Relaxed crystal structures

AgCoO2 (P63/mmc), relaxed in r2SCAN+U+rVV10:
{"group": "P6_3/mmc", "cell": {"a": 2.855, "c": 24.452}, "sites": [["Ag", "2a", 0, 0, 0], ["Ag", "2c", "1/3", "2/3", 0.25], ["Co", "4f", "1/3", "2/3", 0.625], ["O", "4e", 0, 0, 0.0857], ["O", "4f", "1/3", "2/3", 0.1643]]}

KCoO2 (R-3m), relaxed in r2SCAN+U+rVV10:
{"group": "R-3m", "cell": {"a": 2.945, "c": 17.401}, "sites": [["K", "3a", 0, 0, 0], ["Co", "3b", 0, 0, 0.5], ["O", "6c", 0, 0, 0.2218]]}

NaCo3O6 (C2/m), relaxed in PBEsol:
{"group": "C2/m", "cell": {"a": 4.824, "b": 8.345, "c": 5.808, "beta": 105.89}, "sites": [["Na", "2b", 0, 0.5, 0], ["Co", "2c", 0, 0, 0.5], ["Co", "4h", 0, 0.3314, 0.5], ["O", "4i", 0.281, 0, 0.3329], ["O", "8j", 0.2754, 0.335, 0.3291]]}

K4Co7O14 (R3), relaxed in r2SCAN+U+rVV10:
{"group": "R3", "cell": {"a": 7.465, "c": 18.521}, "sites": [["K", "3a", 0, 0, 0.1667], ["K", "9b", 0.4178, 0.449, 0.1667], ["Co", "3a", 0, 0, -0.0001], ["Co", "9b", 0.1418, 0.4266, 0.001], ["Co", "9b", 0.4296, 0.2858, -0.0006], ["O", "3a", 0, 0, 0.3885], ["O", "9b", 0.4726, 0.0949, 0.0513], ["O", "9b", 0.7598, 0.9494, 0.0528], ["O", "3a", 0, 0, 0.6112], ["O", "9b", 0.804, 0.7633, 0.9482], ["O", "9b", 0.0983, 0.6189, 0.9483]]}

K3Co5O10 (C2221), relaxed in r2SCAN+U+rVV10:
{"group": "C222_1", "cell": {"a": 4.904, "b": 14.105, "c": 12.305}, "sites": [["K", "4a", 0.0468, 0, 0], ["K", "8c", 0.1293, 0.3217, 0.9994], ["Co", "4b", 0, 0.1967, 0.25], ["Co", "4b", 0, 0.3966, 0.25], ["Co", "4b", 0, 0.596, 0.25], ["Co", "4b", 0, 0.7966, 0.25], ["Co", "4b", 0, 0.9958, 0.25], ["O", "8c", 0.1632, 0.1018, 0.6709], ["O", "8c", 0.164, 0.0958, 0.3285], ["O", "8c", 0.1669, 0.2947, 0.3294], ["O", "8c", 0.1685, 0.4962, 0.3281], ["O", "8c", 0.1744, 0.3033, 0.6706]]}

Ag2CoO2 (R-3m), relaxed in r2SCAN+U+rVV10:
{"group": "R-3m", "cell": {"a": 2.848, "c": 24.498}, "sites": [["Co", "3a", 0, 0, 0], ["Ag", "6c", 0, 0, 0.2138], ["O", "6c", 0, 0, 0.3738]]}

Li2CoO2 (P-3m1), relaxed in r2SCAN+U+rVV10:
{"group": "P-3m1", "cell": {"a": 3.113, "c": 5.046}, "sites": [["Co", "1a", 0, 0, 0], ["O", "2d", "1/3", "2/3", 0.2391], ["Li", "2d", "1/3", "2/3", 0.6393]]}

Na2Co5O10 (P1), relaxed in r2SCAN+U+rVV10:
{"group": "P1", "cell": {"a": 4.826, "b": 5.767, "c": 7.398, "alpha": 87.15, "beta": 71.06, "gamma": 74.49}, "sites": [["Na", "1a", 0, 0, 0], ["Na", "1a", 0.1624, 0.9854, 0.4414], ["Co", "1a", 0.1814, 0.4853, 0.0151], ["Co", "1a", 0.3779, 0.4896, 0.615], ["Co", "1a", 0.577, 0.4939, 0.2154], ["Co", "1a", 0.7777, 0.4974, 0.8147], ["Co", "1a", 0.9732, 0.501, 0.4153], ["O", "1a", 0.164, 0.3157, 0.8123], ["O", "1a", 0.1822, 0.672, 0.2171], ["O", "1a", 0.3596, 0.3224, 0.4081], ["O", "1a", 0.384, 0.6634, 0.8241], ["O", "1a", 0.5736, 0.3194, 0.0059], ["O", "1a", 0.5842, 0.6675, 0.4219], ["O", "1a", 0.7757, 0.3227, 0.6091], ["O", "1a", 0.7944, 0.6656, 0.0197], ["O", "1a", 0.9725, 0.3149, 0.2119], ["O", "1a", 0.9843, 0.6698, 0.6205]]}

NaCo2O4 (P21/m), relaxed in r2SCAN+U+rVV10:
{"group": "P2_1/m", "cell": {"a": 4.833, "b": 5.609, "c": 5.692, "beta": 105.84}, "sites": [["Na", "2e", 0.6813, 0.25, 0.503], ["Co", "2a", 0, 0, 0], ["Co", "2e", 0.4969, 0.25, -0.0052], ["O", "4f", 0.3872, 0.0017, 0.1801], ["O", "2e", 0.8894, 0.25, 0.1734], ["O", "2e", 0.1029, 0.25, 0.8214]]}

Na3Co7O14 (Cm), relaxed in r2SCAN+U+rVV10:
{"group": "Cm", "cell": {"a": 4.83, "b": 19.59, "c": 5.724, "beta": 105.8}, "sites": [["Na", "2a", 0.815, 0, 0.496], ["Na", "4b", 0.169, 0.1504, 0.5027], ["Co", "2a", -0.0043, 0, 0.0041], ["Co", "4b", -0.0104, 0.1428, -0.0057], ["Co", "4b", -0.0063, 0.2856, 0.003], ["Co", "4b", -0.0077, 0.4286, -0.001], ["O", "2a", 0.3899, 0, 0.1764], ["O", "4b", 0.3815, 0.1428, 0.1728], ["O", "4b", 0.3821, 0.2856, 0.175], ["O", "4b", 0.3797, 0.4279, 0.1782], ["O", "2a", 0.6037, 0, 0.8264], ["O", "4b", 0.5948, 0.1432, 0.8234], ["O", "4b", 0.6068, 0.2846, 0.8256], ["O", "4b", 0.6053, 0.4288, 0.8195]]}

Na2Co5O10 (P-1), relaxed in r2SCAN+U+rVV10:
{"group": "P-1", "cell": {"a": 4.829, "b": 7.404, "c": 5.729, "alpha": 86.1, "beta": 74.29, "gamma": 70.91}, "sites": [["Na", "2i", 0.4365, 0.7842, 0.5023], ["Co", "1a", 0, 0, 0], ["Co", "2i", 0.7997, 0.4002, -0.0039], ["Co", "2i", 0.6036, 0.8002, 0.9928], ["O", "2i", 0.6129, 0.0002, 0.1792], ["O", "2i", 0.412, 0.405, 0.1782], ["O", "2i", 0.2106, 0.8039, 0.1728], ["O", "2i", -0.0013, 0.2045, 0.1761], ["O", "2i", 0.81, 0.602, 0.1706]]}

Na2Co5O10 (P21/m), relaxed in r2SCAN+U+rVV10:
{"group": "P2_1/m", "cell": {"a": 4.828, "b": 11.033, "c": 7.403, "beta": 109.08}, "sites": [["Na", "2e", 0.6037, 0.25, 0.2226], ["Na", "2e", 0.729, 0.25, 0.7909], ["Co", "2a", 0, 0, 0], ["Co", "4f", 0.7983, 0.9981, 0.5998], ["Co", "4f", 0.6012, 0.9963, 0.1997], ["O", "4f", 0.672, 0.0896, 0.0029], ["O", "4f", 0.4708, 0.0891, 0.5981], ["O", "4f", 0.2678, 0.0863, 0.1991], ["O", "4f", 0.0569, 0.088, 0.7987], ["O", "4f", 0.8663, 0.0852, 0.401]]}

Na2Co5O10 (C2/m), relaxed in r2SCAN+U+rVV10:
{"group": "C2/m", "cell": {"a": 12.98, "b": 2.841, "c": 9.048, "beta": 99.25}, "sites": [["Na", "4i", 0.7766, 0, 0.8072], ["Co", "2a", 0, 0, 0], ["Co", "4i", 0.525, 0, 0.7401], ["Co", "4i", 0.1559, 0, 0.4998], ["O", "4i", 0.0936, 0, 0.8626], ["O", "4i", 0.5681, 0, 0.114], ["O", "4i", 0.6267, 0, 0.6191], ["O", "4i", 0.0412, 0, 0.3655], ["O", "4i", 0.2915, 0, 0.6056]]}
